Relaxed surfaces of HfTi6Mn2 (C2/m)

Miller indices refer to the conventional cell with roughly a = 10.2 Å, b = 3.1 Å, c = 9.7 Å, beta = 108.7°. A slab's termination, or an adsorbate's site, needn't be the most stable one. Unless it was free, the lattice is the bulk crystal's, which may come from another functional.

A (203) slab with HfTi14 beyond the crystal's formula (Hf10Mn18Ti68), relaxed in r2SCAN:
96
Lattice="6.1267 0 0 1.5317 20.6526 0 0 0 28.6837" pbc="T T F"
Ti 1.553 16.042 7.658
Ti 4.612 16.041 7.66
Ti 3.08 13.81 7.852
Ti 6.145 13.803 7.855
Mn 1.547 13.762 9.733
Mn 4.612 13.761 9.732
Ti 1.615 0.45 9.786
Ti 3.075 11.698 9.774
Ti 6.138 11.702 9.784
Ti 3.086 15.821 9.833
Ti 6.146 15.821 9.821
Hf 1.567 18.413 9.771
Hf 4.629 18.438 9.783
Ti 4.584 0.514 9.868
Ti 4.602 3.936 9.94
Ti 1.563 4.003 9.883
Ti 6.145 6.421 9.949
Ti 3.076 6.409 9.956
Ti 1.537 9.072 10.109
Ti 4.608 9.073 10.11
Mn 3.065 2.213 10.257
Ti 1.397 2.181 12.001
Mn 3.069 9.145 11.994
Mn 6.133 9.145 11.992
Ti 1.544 11.176 11.983
Ti 4.605 11.175 11.981
Hf 3.079 13.763 12.018
Hf 6.14 13.77 12.03
Mn 3.089 18.392 12.013
Mn 6.133 18.399 12.021
Ti 4.587 20.411 12.047
Ti 4.637 2.179 12.127
Ti 1.54 7.091 12.079
Ti 4.596 7.09 12.08
Ti 1.542 16.465 12.065
Ti 4.621 16.471 12.065
Ti 1.553 20.31 12.072
Ti 3.05 4.575 12.18
Ti 6.121 4.63 12.226
Ti 1.541 18.331 14.205
Ti 4.578 18.365 14.173
Mn 1.523 4.602 14.349
Mn 4.579 4.592 14.346
Hf 1.532 9.206 14.342
Hf 4.595 9.206 14.342
Ti 3.071 11.873 14.301
Ti 6.128 11.88 14.312
Mn 1.541 13.809 14.335
Mn 4.611 13.82 14.338
Ti 3.062 15.763 14.283
Ti 6.161 15.782 14.284
Ti 3.029 2.629 14.399
Ti 6.128 2.648 14.401
Ti 3.062 6.531 14.372
Ti 6.119 6.538 14.383
Ti 4.612 0.046 14.511
Ti 1.522 0.08 14.479
Ti 3.069 13.782 16.458
Ti 6.14 13.836 16.503
Ti 1.521 1.946 16.618
Ti 4.569 1.941 16.618
Ti 1.524 11.32 16.605
Ti 4.594 11.322 16.604
Ti 4.554 16.233 16.556
Ti 6.135 18.653 16.637
Ti 3.042 18.754 16.612
Mn 3.057 0.012 16.662
Mn 6.102 0.019 16.671
Hf 3.05 4.641 16.654
Hf 6.111 4.648 16.665
Ti 1.52 7.235 16.701
Ti 4.586 7.237 16.703
Mn 3.057 9.266 16.692
Mn 6.121 9.267 16.689
Ti 1.666 16.231 16.682
Mn 6.125 16.198 18.427
Ti 1.526 9.339 18.575
Ti 4.582 9.339 18.574
Ti 3.045 11.99 18.735
Ti 6.114 12.002 18.728
Ti 4.588 14.475 18.744
Ti 1.501 14.409 18.801
Ti 4.606 17.898 18.815
Hf 1.497 -0.001 18.912
Ti 3.044 2.59 18.863
Ti 6.104 2.591 18.851
Ti 3.052 6.709 18.9
Ti 6.115 6.713 18.91
Ti 1.448 17.962 18.898
Hf 6.093 20.626 18.901
Mn 1.517 4.65 18.95
Mn 4.578 4.651 18.952
Ti 3.045 4.608 20.829
Ti 6.11 4.601 20.831
Ti 1.511 2.369 21.026
Ti 4.578 2.37 21.024

A (203) slab with HfTi10 beyond the crystal's formula (Hf5Mn8Ti34), relaxed in r2SCAN:
47
Lattice="3.0634 0 0 1.5317 20.6526 0 0 0 28.6837" pbc="T T F"
Ti 1.532 16.06 7.712
Ti 3.063 13.831 7.911
Ti 3.063 11.744 9.835
Mn 1.532 13.804 9.791
Hf 1.532 18.484 9.797
Ti 1.532 0.375 9.89
Ti 1.532 4.118 9.904
Ti 3.063 6.445 9.909
Ti 3.063 15.846 9.879
Ti 1.532 9.149 10.119
Ti 1.532 2.251 11.856
Ti 1.532 7.124 12.042
Mn 3.063 9.186 11.997
Ti 1.532 11.22 12.029
Mn 3.063 18.443 12.038
Hf 3.063 13.814 12.103
Ti 1.532 16.49 12.112
Ti 1.532 20.444 12.093
Ti 3.063 4.642 12.175
Ti 1.532 18.381 14.147
Ti 3.063 2.572 14.252
Mn 1.532 4.569 14.3
Ti 3.063 6.531 14.339
Hf 1.532 9.206 14.342
Ti 3.063 11.88 14.345
Mn 1.532 13.842 14.384
Ti 3.063 15.84 14.432
Ti 1.532 0.03 14.536
Ti 3.063 13.77 16.509
Ti 1.532 1.921 16.572
Hf 3.063 4.598 16.581
Ti 1.532 11.287 16.642
Ti 3.063 18.621 16.591
Mn 1.532 20.621 16.645
Ti 1.532 7.192 16.655
Mn 3.063 9.225 16.686
Ti 1.532 16.16 16.828
Ti 1.532 9.262 18.564
Ti 3.063 2.566 18.805
Ti 3.063 6.668 18.848
Ti 3.063 11.967 18.775
Ti 1.532 14.294 18.78
Ti 1.532 18.037 18.794
Mn 1.532 4.607 18.892
Hf 3.063 20.58 18.887
Ti 3.063 4.581 20.773
Ti 1.532 2.352 20.972

A (203) slab with Hf2Ti16 beyond the crystal's formula (Hf5Mn6Ti34), relaxed in r2SCAN:
45
Lattice="3.0634 0 0 1.5317 20.6526 0 0 0 24.4729" pbc="T T F"
Ti 1.532 6.869 7.071
Ti 1.532 16.336 7.32
Ti 3.063 0.017 7.434
Ti 3.063 4.686 7.688
Ti 3.063 9.087 7.686
Hf 1.532 11.61 7.72
Ti 3.063 14.109 7.835
Ti 1.532 2.226 8.014
Ti 3.063 18.48 8.07
Hf 3.063 6.91 9.779
Mn 3.063 2.191 9.939
Ti 1.532 4.252 9.889
Ti 1.532 9.569 9.874
Mn 3.063 11.556 9.939
Ti 3.063 16.063 9.862
Ti 1.532 0.13 9.968
Ti 1.532 13.563 10.016
Ti 1.532 18.376 10.354
Mn 1.532 6.943 12.042
Ti 1.532 11.465 12.019
Ti 3.063 4.957 12.126
Hf 1.532 2.31 12.236
Ti 3.063 8.932 12.167
Ti 1.532 16.341 12.305
Ti 1.532 20.315 12.347
Mn 3.063 18.33 12.431
Ti 3.063 13.807 12.454
Ti 3.063 6.897 14.118
Mn 3.063 2.429 14.534
Ti 1.532 4.49 14.505
Ti 3.063 11.71 14.456
Mn 1.532 13.716 14.534
Ti 1.532 0.368 14.584
Ti 1.532 9.21 14.611
Ti 3.063 15.703 14.599
Hf 1.532 18.362 14.694
Ti 1.532 6.793 16.402
Ti 1.532 2.394 16.459
Ti 1.532 11.164 16.638
Hf 3.063 13.663 16.753
Ti 1.532 16.186 16.787
Ti 1.532 20.587 16.785
Ti 3.063 4.603 17.039
Ti 3.063 8.936 17.153
Ti 3.063 18.404 17.402
